Relaxed structures: R-3m LaCuO2(01-12) on F-43m InP(100)

3 cells of LaCuO2(01-12) on 4 of InP(100), with [01-1-1] along [001]; the film is strained by +2.4% and −2.8% in the plane and +0.7% along its normal. The learned potential PET-MAD placed the film on the substrate, for up to three pairs of terminations. DFT then relaxed up to 6 Å on each side of the interface, with the rest of the substrate held and the rest of the film rigid, and the same atoms of each slab alone.

The strained slab of R-3m LaCuO2(01-12) alone (18 Cu, 18 La and 36 O atoms), relaxed in r2SCAN+rVV10:
72
Lattice="4.162 4.162 0 -8.3241 8.3241 0 0 0 30.24" pbc="T T F"
O 0.226 2.351 6.846
O -2.549 5.125 6.845
O -5.322 7.9 6.845
La -1.967 2.934 7.409
La -4.741 5.709 7.409
La -7.515 8.484 7.41
Cu 1.397 3.522 7.492
Cu -1.378 6.295 7.492
Cu -4.152 9.071 7.492
O 2.591 4.715 8.064
O -0.184 7.489 8.063
O -2.959 10.265 8.064
O -1.89 3.009 9.738
O -4.664 5.784 9.738
O -7.439 8.559 9.738
Cu -0.724 4.175 10.431
Cu -3.498 6.949 10.431
Cu -6.273 9.724 10.432
La 2.724 4.849 10.452
La -0.05 7.623 10.451
La -2.825 10.398 10.452
O 0.432 5.33 11.147
O -2.343 8.105 11.147
O -5.117 10.88 11.147
O 2.845 4.976 12.883
O 0.07 7.751 12.883
O -2.704 10.526 12.883
Cu -0.141 1.972 13.569
Cu -2.916 4.746 13.569
La 0.553 5.442 13.569
Cu -5.69 7.521 13.569
La -2.222 8.216 13.569
La -4.997 10.991 13.569
O 1.032 3.134 14.252
O -1.742 5.909 14.252
O -4.517 8.683 14.252
O 0.624 5.53 15.994
O -2.151 8.305 15.994
O -4.926 11.079 15.994
Cu -2.362 2.525 16.68
La 1.106 3.22 16.68
Cu -5.137 5.3 16.68
La -1.668 5.995 16.68
Cu -7.911 8.075 16.68
La -4.443 8.77 16.68
O -1.189 3.688 17.363
O -3.963 6.462 17.363
O -6.738 9.237 17.363
O 1.203 3.313 19.088
O -1.571 6.088 19.088
O -4.346 8.862 19.088
La -1.087 3.795 19.784
Cu 2.369 4.476 19.794
La -3.861 6.569 19.784
Cu -0.406 7.25 19.794
La -6.636 9.344 19.784
Cu -3.18 10.025 19.794
O -0.623 1.481 20.494
O -3.397 4.256 20.494
O -6.172 7.03 20.494
O -0.969 3.912 22.153
O -3.744 6.687 22.153
O -6.519 9.462 22.153
Cu 0.233 5.111 22.71
Cu -2.542 7.886 22.71
Cu -5.317 10.661 22.71
La -0.563 1.538 22.826
La -3.338 4.313 22.826
La -6.112 7.088 22.826
O 1.407 6.28 23.357
O -1.368 9.055 23.357
O -4.143 11.829 23.357

The interface (18 Cu, 32 In, 18 La, 36 O and 32 P atoms), relaxed in r2SCAN+rVV10:
136
Lattice="4.162 4.162 0 -8.3241 8.3241 0 0 0 56" pbc="T T F"
P 0.004 6.188 7.293
P -4.158 10.35 7.293
In -1.606 6.25 9.115
In 1.603 6.253 9.126
In -5.768 10.412 9.115
In -2.56 10.415 9.126
P -2.086 4.17 10.527
P 2.081 4.167 10.523
P -6.248 8.332 10.527
P -2.081 8.329 10.523
In -0.003 0.025 12.022
In -0.002 4.137 12.018
In -4.165 4.187 12.022
In -4.164 8.3 12.018
P 0 2.081 13.486
P -4.162 6.243 13.486
P 0 6.243 13.486
P -4.162 10.405 13.486
In -2.081 2.081 14.958
In 2.081 2.081 14.958
In -6.243 6.243 14.958
In -2.081 6.243 14.958
P -2.081 4.162 16.429
P 2.081 4.162 16.429
P -6.243 8.324 16.429
P -2.081 8.324 16.429
In 0 0 17.901
In -4.162 4.162 17.901
In 0 4.162 17.901
In -4.162 8.324 17.901
P 0 2.081 19.372
P -4.162 6.243 19.372
P 0 6.243 19.372
P -4.162 10.405 19.372
In -2.081 2.081 20.844
In 2.081 2.081 20.844
In -6.243 6.243 20.844
In -2.081 6.243 20.844
P -2.081 4.162 22.315
P 2.081 4.162 22.315
P -6.243 8.324 22.315
P -2.081 8.324 22.315
In 0 0 23.787
In -4.162 4.162 23.787
In 0 4.162 23.787
In -4.162 8.324 23.787
P 0 2.081 25.258
P -4.162 6.243 25.258
P 0 6.243 25.258
P -4.162 10.405 25.258
In -2.093 6.235 26.679
In 2.117 6.198 26.712
In -2.123 10.377 26.743
In 2.112 2.112 26.801
P -2.059 4.155 28.098
P -2.083 8.28 28.244
P 2.168 4.211 28.297
P -6.274 8.298 28.305
In -4.168 7.401 29.367
In 0.112 7.592 29.518
In -0.049 4.668 29.598
In 0.053 0.65 29.803
P -3.836 5.52 31.106
P 0.091 2.72 31.226
O -3.981 12.233 31.829
O -5.237 5.45 32.101
O 1.222 6.693 32.524
Cu -6.997 9.404 32.586
Cu -1.456 3.573 32.83
La 1.976 4.538 32.774
La -0.938 6.968 32.811
La -3.489 10.213 32.901
Cu -4.349 6.738 33.124
O -5.737 10.419 33.514
O -0.399 4.85 33.647
O -3.129 7.944 33.608
O 2.203 4.64 35.133
O -0.602 7.451 35.131
O -3.355 10.332 35.206
Cu -3.605 4.487 35.827
Cu -0.814 1.659 35.857
La -0.111 5.151 35.931
Cu -6.287 7.278 35.867
La -5.707 10.675 35.903
La -2.827 7.997 35.976
O 0.325 2.819 36.614
O -2.452 5.636 36.595
O -5.142 8.415 36.625
O -0.002 5.28 38.361
O -2.776 8.055 38.361
O -5.551 10.829 38.361
La 0.481 2.97 39.047
La -2.294 5.745 39.047
Cu 1.174 6.437 39.047
La -5.069 8.52 39.047
Cu -1.6 9.212 39.047
Cu -4.375 11.987 39.047
O -1.814 3.438 39.73
O -4.589 6.212 39.73
O -7.364 8.987 39.73
O 0.552 3.059 41.472
O -2.223 5.834 41.472
O -4.998 8.608 41.472
La -1.74 3.524 42.158
Cu 1.728 4.216 42.158
La -4.515 6.299 42.158
Cu -1.047 6.991 42.158
La -7.29 9.073 42.158
Cu -3.821 9.766 42.158
O 2.901 5.379 42.841
O 0.127 8.153 42.841
O -2.648 10.928 42.841
O -1.643 3.617 44.566
O -4.418 6.391 44.566
O -7.193 9.166 44.566
La -1.159 1.323 45.262
La -3.934 4.098 45.262
Cu -0.478 4.779 45.272
La -6.708 6.873 45.262
Cu -3.252 7.554 45.272
Cu -6.027 10.329 45.272
O 0.692 5.947 45.972
O -2.082 8.721 45.972
O -4.857 11.496 45.972
O -1.041 1.441 47.631
O -3.816 4.216 47.631
O -6.591 6.991 47.631
Cu 0.16 2.64 48.188
Cu -2.614 5.415 48.188
Cu -5.389 8.19 48.188
La 0.752 6.004 48.304
La -2.022 8.778 48.304
La -4.797 11.553 48.304
O 1.335 3.809 48.835
O -1.44 6.584 48.835
O -4.215 9.358 48.835
